Relaxed surfaces of LiHf7N8 (Fm-3m)

Miller indices refer to the conventional cell with roughly a = 9.0 Å. A slab's termination, or an adsorbate's site, needn't be the most stable one. Unless it was free, the lattice is the bulk crystal's, which may come from another functional.

A (100) slab (21 Hf, 3 Li and 24 N atoms), relaxed in r2SCAN with the first 16 atoms held:
48
Lattice="6.3658 0 0 0 6.3658 0 0 0 26.2824" pbc="T T F"
N 3.183 0 12.03
Hf 1.591 1.591 12.03
Hf 4.774 1.591 12.03
N 0 3.183 12.03
N 3.183 3.183 12.001
Hf 1.591 4.774 12.03
Hf 4.774 4.774 12.03
N 0 0 12.06
Hf 0 0 14.281
Hf 3.183 0 14.281
N 1.571 1.571 14.281
N 4.795 1.571 14.281
Hf 0 3.183 14.281
Li 3.183 3.183 14.281
N 1.571 4.795 14.281
N 4.795 4.795 14.281
N 0 0 7.438
N 3.183 0 7.474
N 0 3.183 7.474
N 3.183 3.183 7.462
Hf 1.583 1.583 7.669
Hf 4.782 1.583 7.669
Hf 1.583 4.782 7.669
Hf 4.782 4.782 7.669
Li 0 0 9.849
Hf 3.183 0 9.783
N 1.589 1.589 9.79
N 4.777 1.589 9.79
Hf 0 3.183 9.783
Hf 3.183 3.183 9.774
N 1.589 4.777 9.79
N 4.777 4.777 9.79
N 0 0 16.518
Hf 1.564 1.564 16.517
Hf 4.801 1.564 16.517
Hf 1.564 4.801 16.517
Hf 4.801 4.801 16.517
N 3.183 0 16.563
N 0 3.183 16.563
N 3.183 3.183 16.638
Hf 3.183 0 18.678
Hf 0 3.183 18.678
Hf 3.183 3.183 18.737
Li 0 0 18.781
N 1.649 1.649 18.775
N 4.717 1.649 18.775
N 1.649 4.717 18.775
N 4.717 4.717 18.775

A (100) slab (14 Hf, 2 Li and 16 N atoms), relaxed in r2SCAN with the first 16 atoms held:
32
Lattice="6.3658 0 0 0 6.3658 0 0 0 21.7811" pbc="T T F"
Li 0 0 9.78
Hf 3.183 0 9.78
N 1.612 1.612 9.78
N 4.754 1.612 9.78
Hf 0 3.183 9.78
Hf 3.183 3.183 9.78
N 1.612 4.754 9.78
N 4.754 4.754 9.78
N 3.183 0 12.03
Hf 1.591 1.591 12.03
Hf 4.774 1.591 12.03
N 0 3.183 12.03
N 3.183 3.183 12.001
Hf 1.591 4.774 12.03
Hf 4.774 4.774 12.03
N 0 0 12.06
N 0 0 7.441
N 3.183 3.183 7.434
N 3.183 0 7.501
N 0 3.183 7.501
Hf 1.587 1.587 7.667
Hf 4.778 1.587 7.667
Hf 1.587 4.778 7.667
Hf 4.778 4.778 7.667
Hf 0 0 14.221
Hf 3.183 0 14.162
Hf 0 3.183 14.162
Li 3.183 3.183 14.217
N 1.534 1.534 14.259
N 4.832 1.534 14.259
N 1.534 4.832 14.259
N 4.832 4.832 14.259

A (100) slab (14 Hf, 2 Li and 16 N atoms), relaxed in r2SCAN with the first 16 atoms held:
32
Lattice="6.3658 0 0 0 6.3658 0 0 0 21.7811" pbc="T T F"
N 0 0 6.191
N 3.183 3.183 6.184
N 3.183 0 6.251
N 0 3.183 6.251
Hf 1.587 1.587 6.417
Hf 4.778 1.587 6.417
Hf 1.587 4.778 6.417
Hf 4.778 4.778 6.417
Li 0 0 8.53
Hf 3.183 0 8.53
N 1.612 1.612 8.53
N 4.754 1.612 8.53
Hf 0 3.183 8.53
Hf 3.183 3.183 8.53
N 1.612 4.754 8.53
N 4.754 4.754 8.53
Hf 1.63 1.63 10.721
Hf 4.736 1.63 10.721
Hf 1.63 4.736 10.721
Hf 4.736 4.736 10.721
N 3.183 3.183 10.81
N 0 0 10.882
N 3.183 0 10.874
N 0 3.183 10.874
Hf 3.183 0 12.944
Hf 0 3.183 12.944
Hf 0 0 12.953
N 1.536 1.536 13
N 4.83 1.536 13
Li 3.183 3.183 12.991
N 1.536 4.83 13
N 4.83 4.83 13

A (100) slab (14 Hf, 2 Li and 16 N atoms), relaxed in r2SCAN with the first 16 atoms held:
32
Lattice="6.3658 0 0 0 6.3658 0 0 0 21.7811" pbc="T T F"
Hf 0 0 6.31
N 1.534 1.534 6.272
N 4.832 1.534 6.272
Li 3.183 3.183 6.315
N 1.534 4.832 6.272
N 4.832 4.832 6.272
Hf 3.183 0 6.369
Hf 0 3.183 6.369
N 0 0 8.472
N 3.183 0 8.501
Hf 1.591 1.591 8.501
Hf 4.774 1.591 8.501
N 0 3.183 8.501
N 3.183 3.183 8.53
Hf 1.591 4.774 8.501
Hf 4.774 4.774 8.501
Li 0 0 10.716
Hf 3.183 0 10.687
Hf 0 3.183 10.687
Hf 3.183 3.183 10.736
N 1.579 1.579 10.787
N 4.787 1.579 10.787
N 1.579 4.787 10.787
N 4.787 4.787 10.787
Hf 1.582 1.582 12.865
Hf 4.784 1.582 12.865
Hf 1.582 4.784 12.865
Hf 4.784 4.784 12.865
N 3.183 0 13.007
N 0 3.183 13.007
N 0 0 13.117
N 3.183 3.183 13.077

A (100) slab with H added as an adsorbate (1 H, 14 Hf, 2 Li and 16 N atoms), relaxed in r2SCAN with the first 16 atoms held:
33
Lattice="6.3658 0 0 0 6.3658 0 0 0 21.7811" pbc="T T F"
N 0 0 6.191
N 3.183 3.183 6.184
N 3.183 0 6.251
N 0 3.183 6.251
Hf 1.587 1.587 6.417
Hf 4.778 1.587 6.417
Hf 1.587 4.778 6.417
Hf 4.778 4.778 6.417
Li 0 0 8.53
Hf 3.183 0 8.53
N 1.612 1.612 8.53
N 4.754 1.612 8.53
Hf 0 3.183 8.53
Hf 3.183 3.183 8.53
N 1.612 4.754 8.53
N 4.754 4.754 8.53
Hf 1.642 1.601 10.744
Hf 4.723 1.601 10.744
Hf 1.643 4.766 10.745
Hf 4.724 4.767 10.746
N 3.183 0 10.85
N 3.183 3.184 10.816
N 0 0.002 10.882
N 0 3.184 10.879
Hf 0 3.186 12.95
Hf 0 0.002 12.975
N 1.522 1.541 12.976
N 4.844 1.542 12.976
Li 3.184 3.188 13.043
N 1.523 4.829 12.977
N 4.844 4.828 12.977
Hf 3.182 0.005 13.203
H 3.181 0.003 15.082

A (100) slab with H added as an adsorbate (1 H, 14 Hf, 2 Li and 16 N atoms), relaxed in r2SCAN with the first 16 atoms held:
33
Lattice="6.3658 0 0 0 6.3658 0 0 0 21.7811" pbc="T T F"
Hf 0 0 6.31
N 1.534 1.534 6.272
N 4.832 1.534 6.272
Li 3.183 3.183 6.315
N 1.534 4.832 6.272
N 4.832 4.832 6.272
Hf 3.183 0 6.369
Hf 0 3.183 6.369
N 0 0 8.472
N 3.183 0 8.501
Hf 1.591 1.591 8.501
Hf 4.774 1.591 8.501
N 0 3.183 8.501
N 3.183 3.183 8.53
Hf 1.591 4.774 8.501
Hf 4.774 4.774 8.501
Hf 3.203 3.203 10.737
Hf 6.343 3.217 10.7
Hf 3.217 6.343 10.7
N 1.606 1.606 10.8
N 4.784 1.592 10.814
N 1.592 4.784 10.814
N 4.763 4.763 10.789
Li 6.341 6.341 10.778
Hf 1.57 1.57 12.862
Hf 4.79 1.582 12.894
Hf 1.582 4.79 12.894
N 3.179 0.009 12.99
N 0.009 3.179 12.99
N 3.168 3.168 12.987
N 0.012 0.012 13.071
Hf 4.797 4.797 13.134
H 4.69 4.69 15.022
